Relaxed crystal structures

RbNiCl3 (Pm-3m), relaxed in r2SCAN+rVV10:
{"group": "Pm-3m", "cell": {"a": 4.81}, "sites": [["Ni", "1a", 0, 0, 0], ["Rb", "1b", 0.5, 0.5, 0.5], ["Cl", "3d", 0.5, 0, 0]]}

KNiCl3 (Pm-3m), relaxed in r2SCAN+rVV10:
{"group": "Pm-3m", "cell": {"a": 4.766}, "sites": [["Ni", "1a", 0, 0, 0], ["K", "1b", 0.5, 0.5, 0.5], ["Cl", "3d", 0.5, 0, 0]]}

KNiCl3 (Imma), relaxed in r2SCAN+rVV10:
{"group": "Imma", "cell": {"a": 6.72, "b": 9.453, "c": 6.789}, "sites": [["Ni", "4a", 0, 0, 0], ["K", "4e", 0, 0.25, 0.5013], ["Cl", "4e", 0, 0.25, 0.0457], ["Cl", "8g", 0.25, 0.9764, 0.25]]}

TlNiCl3 (Pm-3m), relaxed in HSE06+D3:
{"group": "Pm-3m", "cell": {"a": 4.816}, "sites": [["Ni", "1a", 0, 0, 0], ["Tl", "1b", 0.5, 0.5, 0.5], ["Cl", "3d", 0.5, 0, 0]]}
